Relaxed surfaces of GeAs2O7 (C2)

Miller indices refer to the conventional cell with roughly a = 6.5 Å, b = 7.9 Å, c = 4.8 Å, beta = 103.0°. A slab's termination, or an adsorbate's site, needn't be the most stable one. Unless it was free, the lattice is the bulk crystal's, which may come from another functional.

A (100) slab (24 As, 12 Ge and 84 O atoms), relaxed in r2SCAN+rVV10 with the first 36 atoms held:
120
Lattice="9.0187 0 0 4.2806 7.9381 0 0 0 34.9101" pbc="T T F"
As 7.487 2.746 14.526
As 5.118 6.715 14.526
O 6.39 1.596 15.033
O 4.021 5.565 15.033
O 4.15 0.283 15.155
O 10.799 4.252 15.155
Ge 5.869 0.013 15.854
O 7.763 3.835 15.854
Ge 3.5 3.982 15.854
O 5.394 7.804 15.854
O 2.922 2.341 16.554
O 9.571 6.31 16.554
O 5.141 3.689 16.676
O 11.791 7.659 16.676
As 9.042 0.14 17.183
As 6.673 4.109 17.183
O 5.287 0.878 17.431
O 2.918 4.847 17.431
O 9.263 1.772 17.479
O 6.893 5.741 17.479
As 3.746 1.459 17.727
As 10.395 5.428 17.727
O 2.649 0.31 18.234
O 9.299 4.279 18.234
O 7.058 2.966 18.356
O 4.689 6.935 18.356
O 4.022 2.549 19.056
Ge 8.778 2.696 19.056
O 10.672 6.518 19.056
Ge 6.409 6.665 19.056
O 8.199 1.054 19.756
O 5.83 5.023 19.756
O 1.4 2.403 19.877
O 8.049 6.372 19.877
As 2.932 2.822 20.384
As 9.582 6.791 20.384
O 5.368 5.279 6.516
O 8.81 1.364 6.775
As 4.631 5.094 7.912
O 12.079 5.758 8.106
As 8.597 0.88 8.276
O 4.296 3.354 8.256
O 7.045 0.236 8.76
O 5.015 7.687 8.874
O 8.622 2.385 9.318
O 5.567 5.362 9.407
Ge 11.326 6.56 9.557
Ge 4.503 2.682 9.817
O 3.888 1.006 9.979
O 10.539 4.902 9.998
O 6.099 2.397 10.394
As 5.177 6.731 10.547
As 7.727 2.717 10.733
O 3.521 6.516 10.817
O 10.224 7.289 10.89
O 3.69 3.53 11.131
O 7.894 4.343 11.087
O 1.317 0.342 11.191
As 4.519 0.069 11.274
As 11.129 4.1 11.35
O 7.732 6.856 11.746
O 10.116 2.859 11.757
O 7.965 1.499 11.877
O 5.592 5.628 11.863
O 4.793 1.176 12.586
Ge 9.63 1.218 12.65
Ge 7.189 5.26 12.608
O 11.414 5.138 12.68
O 6.665 3.604 13.327
O 4.251 7.604 13.408
O 8.83 5.016 13.498
O 2.209 1.061 13.568
As 3.764 1.436 13.995
As 10.351 5.411 14.028
O 9.023 2.187 14.19
O 6.652 6.133 14.213
O 4.008 3.066 14.278
O 10.621 7.041 14.285
O 8.212 3.578 20.632
O 5.831 7.511 20.626
O 5.538 0.471 20.72
O 3.148 4.449 20.697
As 9.006 0.109 20.882
As 6.661 4.136 20.916
O 5.593 2.946 21.342
O 12.217 6.896 21.412
O 3.303 1.637 21.503
O 9.947 5.661 21.583
O 9.27 1.175 22.229
Ge 4.973 1.464 22.26
O 6.921 5.165 22.324
Ge 11.653 5.336 22.302
O 2.2 3.756 23.047
O 8.711 7.803 23.033
O 6.649 1.114 23.152
O 4.297 5.056 23.165
As 8.221 1.416 23.56
As 5.816 5.449 23.636
O 4.537 2.501 23.719
O 8.47 3.078 23.779
O 11.18 6.391 23.823
O 5.861 7.044 24.021
O 1.999 1.511 24.093
As 9.67 7.016 24.177
As 2.974 2.867 24.363
O 8.615 5.735 24.517
O 8.647 0.516 24.911
O 6.342 4.449 24.931
Ge 8.109 4.195 25.093
Ge 1.461 0.423 25.353
O 10.971 3.859 25.502
O 5.522 0.024 25.591
O 3.738 2.272 26.036
O 7.163 7.595 26.15
As 4.186 0.717 26.633
O 8.602 3.694 26.654
O 1.113 1.465 26.804
As 10.292 3.163 26.998
O 4.713 0.676 28.134
O 10.806 3.723 28.394
